Relaxed structures from a DFT study of anatase TiO2 with 1 La for Ti and 1 P for Ti in 8 formula units; lowest arrangement found, stress-free

They can include metastable forms, forms that only their symmetry keeps from distorting, and reference structures, such as a clean host or a free molecule. Many lattices were held, and may come from another functional. Learned potentials proposed many of the starting structures, and made any amorphous part.

A crystal, started in the anatase structure (1 La, 16 O, 1 P and 6 Ti atoms), loosely relaxed in PBEsol with the lattice free:
24
Lattice="3.9039 3.7553 -0.156 3.8904 -3.7419 0.1425 0.0171 0.3706 -10.541" pbc="T T T"
Ti 0.138 0.274 -10.362
O 3.809 2.161 -10.294
O 3.92 -1.56 -10.112
O 3.911 0.376 -8.647
O 3.898 -3.393 -8.372
Ti 3.704 2.22 -8.173
Ti 3.787 -1.402 -8.055
O 1.973 -1.554 -7.774
O 5.823 -1.583 -7.741
O 3.994 2.252 -6.318
O 3.775 -1.062 -6.185
Ti 1.969 -1.571 -5.773
O 6.133 0.637 -5.275
La 5.789 -1.639 -5.238
O 1.848 -0.249 -4.29
O 5.891 -1.158 -2.936
O 5.816 1.411 -2.617
Ti 1.95 -0.496 -2.47
P 6.287 0.029 -2.097
O 3.596 -0.078 -2.017
O 0.06 0.067 -1.962
O 5.876 -0.094 -0.594
O 1.886 -0.235 -0.31
Ti 3.752 -0.087 -0.092

A crystal, started in the anatase structure (1 La, 16 O, 1 P and 6 Ti atoms), relaxed in PBEsol with the lattice free:
24
Lattice="3.9287 3.8639 -0.3002 3.8713 -3.8062 -0.0199 0.402 0.3477 -10.4053" pbc="T T T"
Ti 4.283 0.162 -10.464
Ti 7.778 0.211 -10.349
O 4.008 -1.726 -9.965
O 3.962 2.033 -10.011
O 7.941 0.275 -8.514
O 4.218 0.201 -8.444
Ti 4.123 2.067 -8.089
Ti 4.295 -1.622 -7.941
O 2.23 2.129 -7.637
O 2.098 -1.471 -7.536
O 4.318 1.673 -6.164
O 4.107 -1.688 -6.069
Ti 6.14 2.08 -5.997
La 2.287 1.793 -5.067
O 6.558 0.474 -4.979
O 2.151 -0.493 -4.466
P 7.075 0.585 -3.494
O 4.573 -2.679 -3.086
O 3.342 2.918 -3.058
O 6.044 1.412 -2.723
Ti 1.727 -0.556 -2.328
O 3.32 -0.018 -1.868
O 1.102 -0.399 -0.649
O 5.598 -0.208 -0.375

A crystal, started in the anatase structure (1 La, 16 O, 1 P and 6 Ti atoms), relaxed in r2SCAN+rVV10 with the lattice free:
24
Lattice="3.8478 3.8982 -0.2947 3.7926 -3.8427 -0.0409 0.4214 0.3207 -10.2413" pbc="T T T"
Ti 7.713 0.152 -10.264
O 3.986 -1.814 -9.892
O 3.95 2.023 -9.948
O 4.024 0.152 -8.393
O 7.806 0.227 -8.448
Ti 3.978 2.005 -8.019
Ti 4.122 -1.675 -7.9
O 5.928 2.328 -7.757
O 5.967 -1.658 -7.586
O 4.231 1.531 -6.104
O 4.037 -1.79 -5.972
Ti 6.021 2.042 -5.906
La 2.278 1.802 -4.917
O 6.429 0.446 -4.811
O 1.993 -0.526 -4.437
P 6.92 0.639 -3.344
O 4.49 -2.646 -2.974
O 3.305 3.058 -2.765
O 5.885 1.482 -2.628
Ti 1.715 -0.515 -2.279
O 3.351 0.03 -2.042
O 1.389 -0.354 -0.502
O 5.482 -0.227 -0.378
Ti 3.743 -0.185 -0.16

A crystal, started in the anatase structure (1 La, 16 O, 1 P and 6 Ti atoms), relaxed in LDA with the lattice free:
24
Lattice="3.7907 3.853 -0.2847 3.7527 -3.8154 -0.0467 0.4139 0.2986 -10.1471" pbc="T T T"
Ti 7.62 0.109 -10.183
O 3.897 1.986 -9.862
O 3.946 -1.82 -9.807
O 7.704 0.19 -8.375
O 3.951 0.13 -8.319
Ti 3.916 1.975 -7.943
Ti 4.054 -1.689 -7.841
O 5.891 -1.635 -7.491
O 2.057 -1.55 -7.399
O 4.169 1.46 -6.059
O 3.983 -1.884 -5.921
Ti 5.936 1.99 -5.847
La 2.247 1.773 -4.883
O 6.296 0.401 -4.747
O 1.977 -0.539 -4.393
P 6.826 0.613 -3.297
O 4.458 -2.627 -2.979
O 3.273 3.011 -2.699
O 5.811 1.47 -2.568
Ti 1.705 -0.502 -2.272
O 3.333 0.041 -2.038
O 1.411 -0.338 -0.491
O 5.411 -0.229 -0.374
Ti 3.669 -0.189 -0.161
